Relaxed surfaces of BaSr3In6Ga2Ge15 (R3)

Miller indices refer to the conventional cell with roughly a = 15.8 Å, c = 19.3 Å. A slab's termination, or an adsorbate's site, needn't be the most stable one. Unless it was free, the lattice is the bulk crystal's, which may come from another functional.

A (2-1-13) slab (6 Ba, 12 Ga, 90 Ge, 36 In and 18 Sr atoms), relaxed in r2SCAN with the first 63 atoms held:
162
Lattice="11.1713 0 0 0.0993 24.8906 0 0 0 30.5291" pbc="T T F"
Ga 2.376 20.934 12.314
Ga 9.439 21.072 12.251
Ge 10.114 18.605 12.454
Sr 11.08 15.389 12.603
Ge 1.486 18.575 12.562
Ge 3.879 9.669 12.913
Ge 7.849 9.687 13.017
In 2.385 11.904 13.217
In 9.355 11.893 13.246
Ge 5.642 2.758 13.388
Ge 5.882 22.837 13.386
Ge 4.508 15.623 13.539
Ga 2.435 7.732 13.587
Ge 9.364 7.837 13.612
In 7.26 15.682 13.556
In 7.909 3.989 13.941
Ge 3.497 3.859 13.968
Ge 7.992 21.728 14.194
Ge 0.258 1.535 14.315
Ge 3.862 21.595 14.28
Ge 8.888 17.632 14.377
In 0.39 23.816 14.38
In 5.784 0.371 14.526
Ba 0.234 5.073 14.494
Ge 5.835 9.801 14.493
In 2.942 17.585 14.546
Ge 0.31 11.057 14.628
Ge 0.326 8.582 14.778
Ge 3.761 13.594 14.793
Ge 7.991 13.493 14.859
Ge 3.631 6.122 15.128
Sr 11.043 20.273 15.103
Ge 8.163 6.331 15.171
In 7.267 19.437 15.438
Ge 9.377 2.326 15.456
Ge 4.589 19.49 15.49
Ga 2.222 2.313 15.57
In 5.861 7.412 15.761
In 5.849 12.234 15.782
Ge 2.53 23.088 15.836
Ge 9.37 23.099 15.794
Ge 8.014 0.356 16.03
Ge 3.664 0.36 16.207
Sr 3.014 9.636 16.304
Sr 8.699 9.56 16.363
In 10.257 16.586 16.376
Ge 1.732 16.527 16.604
Ge 9.395 14.118 16.717
Sr 5.148 3.481 16.761
Ge 2.389 14.144 16.764
In 0.284 12.478 16.851
Sr 5.157 15.96 16.888
Ba 5.954 22.526 17.048
Ge 0.371 7.56 17.11
Ga 2.376 6.026 17.327
Ga 9.439 6.164 17.264
Ge 10.114 3.697 17.467
Sr 11.08 0.481 17.616
Ge 1.486 3.667 17.576
Ge 3.979 19.652 17.926
Ge 7.948 19.669 18.03
In 2.484 21.887 18.23
In 9.455 21.876 18.259
Ge 4.23 24.436 7.547
Ge 7.952 24.544 7.947
Ge 5.664 17.724 8.223
Ge 4.67 5.672 8.284
Ge 5.907 12.986 8.32
Ge 9.478 22.647 8.396
In 2.821 1.649 8.494
In 9.281 1.745 8.678
In 7.268 6.176 8.892
Ge 0.326 16.68 8.925
Ga 2.761 22.986 8.891
Ge 9.213 7.984 9.064
In 7.712 18.872 9.297
Ge 5.897 24.704 9.432
Ge 4.207 11.757 9.514
Ge 7.605 11.752 9.5
In 0.375 14.093 9.472
In 5.781 15.396 9.473
Ge 3.896 18.645 9.498
Ba 0.352 20.077 9.488
In 3.316 7.428 9.616
Ge 0.505 1.03 9.7
Ge 3.776 3.818 9.678
Ge 7.9 3.697 9.763
Ge 0.413 23.47 9.801
Ge 8.219 21.292 10.117
Ge 3.655 20.983 10.174
In 7.277 9.238 10.423
Ge 9.514 17.195 10.373
Ge 4.599 9.568 10.535
In 5.794 2.287 10.641
Ga 2.183 17.168 10.586
Ge 9.333 13.068 10.723
In 5.856 22.346 10.695
Ge 2.495 13.033 10.785
Ge 8.053 15.252 10.98
In 10.031 6.543 11.218
Sr 0.131 9.636 11.236
Ge 3.667 15.247 11.18
Sr 8.702 24.262 11.34
Ge 1.608 6.645 11.528
Ge 9.289 4.08 11.71
Ge 2.326 4.269 11.679
In 0.267 2.523 11.834
Sr 3.213 24.747 11.846
Sr 5.396 5.639 11.948
Ge 0.39 22.449 12.125
Ba 5.903 12.644 12.28
Sr 5.392 19.031 12.371
Ge 5.934 8.004 18.346
Ge 5.779 12.813 18.368
Ge 4.513 0.702 18.546
In 7.32 0.751 18.554
Ga 2.5 17.716 18.59
Ge 9.462 17.788 18.683
Ge 3.59 13.852 18.966
In 8.007 14.07 19.029
Ge 3.885 6.679 19.249
Ge 8.096 7.04 19.179
Ge 0.131 11.568 19.338
In 0.187 8.931 19.393
Ba 0.283 14.931 19.363
Ge 8.987 2.682 19.511
In 6.084 10.394 19.475
Ge 5.93 19.858 19.469
In 3.018 2.743 19.626
In 7.163 4.586 19.737
Ge 0.412 21.027 19.656
Ge 3.847 23.566 19.844
Ge 0.403 18.511 19.859
Sr 0.062 5.556 20.007
Ge 3.711 16.101 20.13
Ge 7.958 23.365 20.055
In 6.02 17.314 20.334
Ge 8.416 16.356 20.432
Ge 4.692 4.642 20.464
Ga 2.213 12.342 20.49
Ge 3.543 10.208 20.608
Ge 9.355 12.42 20.727
Ge 2.454 8.071 20.87
Ge 9.274 8.17 21.119
Sr 3.063 19.65 21.128
Sr 8.875 19.912 21.136
Ge 1.986 24.495 21.181
In 5.795 21.989 21.277
Sr 5.778 0.464 21.496
In 10.114 1.172 21.464
Ge 7.997 10.41 21.511
Ge 1.5 1.903 21.63
Sr 5.196 12.835 21.567
In 11.088 22.851 21.606
Ba 5.865 7.723 21.728
Ga 2.068 15.886 22.069
Ga 10.124 15.94 22.249
Sr 0.204 10.53 22.319
Ge 0.524 17.885 22.351
Ge 8.783 23.952 22.408
Ge 1.777 13.531 22.696
Ge 10.358 13.559 22.848

A (0001) slab (4 Ba, 8 Ga, 60 Ge, 24 In and 12 Sr atoms), relaxed in r2SCAN with the first 43 atoms held:
108
Lattice="15.7282 0 0 7.8641 13.6211 0 0 0 28.1615" pbc="T T F"
Ga 7.864 4.54 11.965
In 13.28 0.43 12.052
In 1.597 1.905 12.052
In 8.716 11.286 12.052
Sr 9.38 1.088 12.484
Sr 4.116 4.954 12.484
Sr 10.096 7.579 12.484
Ge 15.611 5.66 12.781
Ge 13.288 6.583 12.775
Ge 19.111 8.216 12.775
Ge 18.749 10.69 12.781
Ge 12.825 10.892 12.781
Ge 14.785 12.443 12.775
In 5.791 1.251 13.148
In 11.75 4.39 13.148
In 6.052 7.981 13.148
Ge 15.719 3.355 13.643
Ge 20.691 11.935 13.643
Ge 10.775 11.952 13.643
Ge 3.296 0.776 13.755
Ge 13.408 2.467 13.755
Ge 6.888 10.378 13.755
In 17.216 7.064 14.407
In 13.238 8.8 14.407
In 16.731 11.378 14.407
Ge 7.864 4.54 14.517
Ba 0 0 14.796
Ge 6.945 2.321 15.327
Ge 10.245 4.854 15.327
Ge 6.402 6.445 15.327
Ge 15.728 9.081 15.269
Sr 14.037 5.199 15.821
Sr 19.935 9.557 15.821
Sr 13.212 12.486 15.821
Ge 16.711 3.168 15.977
Ge 10.116 11.186 15.977
Ge 20.357 12.888 15.977
Ga 2.96 1.534 16.067
Ga 12.919 1.796 16.067
Ga 7.713 10.291 16.067
Ge 17.57 5.436 16.493
Ge 11.651 9.308 16.493
Ge 17.963 12.498 16.493
Ge 0 0 8.178
Ba 7.864 4.54 8.455
Ge 14.744 6.802 8.648
Ge 15.728 9.081 8.59
Ge 18.194 9.368 8.648
Ge 14.247 11.072 8.648
In 16.04 2.491 9.012
In 9.865 12.106 9.012
In 21.28 12.645 9.012
Ge 10.222 2.336 9.134
Ge 4.776 3.6 9.134
Ge 8.594 7.685 9.134
Ga 7.947 1.258 9.678
Ga 4.98 6.11 9.678
Ga 10.665 6.253 9.678
Sr 4.76 0.095 10.096
Ge 11.445 0.429 10.094
Ge 2.513 3.495 10.094
Sr 13.266 4.075 10.096
Sr 5.566 9.451 10.096
Ge 9.634 9.697 10.094
In 16.658 5.695 10.25
Ge 12.886 7.314 10.317
Ge 18.679 7.502 10.317
In 12.332 9.968 10.25
In 18.195 11.579 10.25
Ge 15.619 12.426 10.317
Ge 0 0 10.87
Ge 6.377 2.78 11.017
Ge 10.132 4.133 11.017
Ge 7.083 6.708 11.017
Ba 15.728 9.081 11.767
In 8.861 1.211 16.79
In 4.482 5.342 16.79
In 10.249 7.068 16.79
Ge 5.021 2.678 16.971
Ge 10.899 3.01 16.971
Ge 7.673 7.934 16.971
Ge 14.927 2.277 17.542
Ge 22.021 11.789 17.542
Ge 10.237 13.177 17.542
Ge 15.728 9.081 17.66
Ga 0 0 18.104
Ba 7.864 4.54 18.27
Ge 6.993 0.615 18.657
Ge 11.699 5.749 18.657
In 16.567 6.761 18.683
Ge 4.9 7.258 18.657
In 13.3 9.514 18.683
In 17.318 10.967 18.683
Sr 11.71 0.293 18.899
Sr 2.263 3.333 18.899
Sr 9.619 9.995 18.899
Ge 5.363 2.281 19.487
Ge 11.071 3.504 19.487
Ge 7.158 7.836 19.487
In 13.821 3.772 19.565
In 21.279 10.083 19.565
In 12.085 13.387 19.565
Ge 13.579 6.909 19.73
Ge 18.684 8.305 19.73
Ge 14.922 12.028 19.73
Ge 15.349 5.598 20.857
Ge 18.933 10.494 20.857
Ge 12.902 11.15 20.857

A (0001) slab (4 Ba, 8 Ga, 60 Ge, 24 In and 12 Sr atoms), relaxed in r2SCAN with the first 43 atoms held:
108
Lattice="15.7282 0 0 7.8641 13.6211 0 0 0 28.1615" pbc="T T F"
Ga 7.864 4.54 11.965
In 13.28 0.43 12.052
In 1.597 1.905 12.052
In 8.716 11.286 12.052
Sr 9.38 1.088 12.484
Sr 4.116 4.954 12.484
Sr 10.096 7.579 12.484
Ge 15.611 5.66 12.781
Ge 13.288 6.583 12.775
Ge 19.111 8.216 12.775
Ge 18.749 10.69 12.781
Ge 12.825 10.892 12.781
Ge 14.785 12.443 12.775
In 5.791 1.251 13.148
In 11.75 4.39 13.148
In 6.052 7.981 13.148
Ge 15.719 3.355 13.643
Ge 20.691 11.935 13.643
Ge 10.775 11.952 13.643
Ge 3.296 0.776 13.755
Ge 13.408 2.467 13.755
Ge 6.888 10.378 13.755
In 17.216 7.064 14.407
In 13.238 8.8 14.407
In 16.731 11.378 14.407
Ge 7.864 4.54 14.517
Ba 0 0 14.796
Ge 6.945 2.321 15.327
Ge 10.245 4.854 15.327
Ge 6.402 6.445 15.327
Ge 15.728 9.081 15.269
Sr 14.037 5.199 15.821
Sr 19.935 9.557 15.821
Sr 13.212 12.486 15.821
Ge 16.711 3.168 15.977
Ge 10.116 11.186 15.977
Ge 20.357 12.888 15.977
Ga 2.96 1.534 16.067
Ga 12.919 1.796 16.067
Ga 7.713 10.291 16.067
Ge 17.57 5.436 16.493
Ge 11.651 9.308 16.493
Ge 17.963 12.498 16.493
Ge 0 0 8.17
Ba 7.864 4.54 8.451
Ge 14.737 6.806 8.647
Ge 15.728 9.081 8.603
Ge 18.194 9.359 8.647
Ge 14.255 11.077 8.647
In 16.06 2.494 8.995
In 9.859 12.087 8.995
In 21.266 12.661 8.995
Ge 10.213 2.331 9.122
Ge 4.776 3.611 9.122
Ge 8.603 7.68 9.122
Ga 7.938 1.259 9.68
Ga 4.986 6.117 9.68
Ga 10.669 6.245 9.68
Ge 11.444 0.437 10.095
Ge 2.52 3.492 10.095
Ge 9.628 9.693 10.095
Sr 4.745 0.06 10.16
Sr 13.304 4.08 10.16
In 16.652 5.693 10.249
Sr 5.543 9.482 10.16
In 12.332 9.975 10.249
In 18.201 11.575 10.249
Ge 12.881 7.32 10.313
Ge 18.677 7.496 10.313
Ge 15.627 12.427 10.313
Ge 0 0 10.858
Ge 6.368 2.781 11.008
Ge 10.136 4.124 11.008
Ge 7.089 6.716 11.008
Ba 15.728 9.081 11.785
In 8.83 1.199 16.811
In 4.487 5.375 16.811
In 10.275 7.048 16.811
Ge 4.999 2.719 16.914
Ge 10.874 2.97 16.914
Ge 7.72 7.932 16.914
Ge 14.926 2.274 17.542
Ge 22.024 11.789 17.542
Ge 10.235 13.179 17.542
Ge 15.728 9.081 17.658
Ga 0 0 18.088
Ba 7.864 4.54 18.269
In 16.63 6.809 18.659
In 13.31 9.436 18.659
In 17.245 10.997 18.659
Sr 11.668 0.201 18.94
Sr 2.204 3.416 18.94
Sr 9.721 10.004 18.94
Ge 7.223 0.919 19.002
Ge 11.321 5.796 19.002
Ge 5.048 6.907 19.002
Ge 5.277 2.388 19.428
Ge 11.022 3.376 19.428
Ge 7.294 7.857 19.428
In 13.709 3.757 19.525
In 21.349 9.994 19.525
In 12.127 13.491 19.525
Ge 13.389 6.882 19.6
Ge 18.802 8.154 19.6
Ge 14.994 12.206 19.6
Ge 15.225 5.621 20.675
Ge 18.976 10.374 20.675
Ge 12.984 11.246 20.675
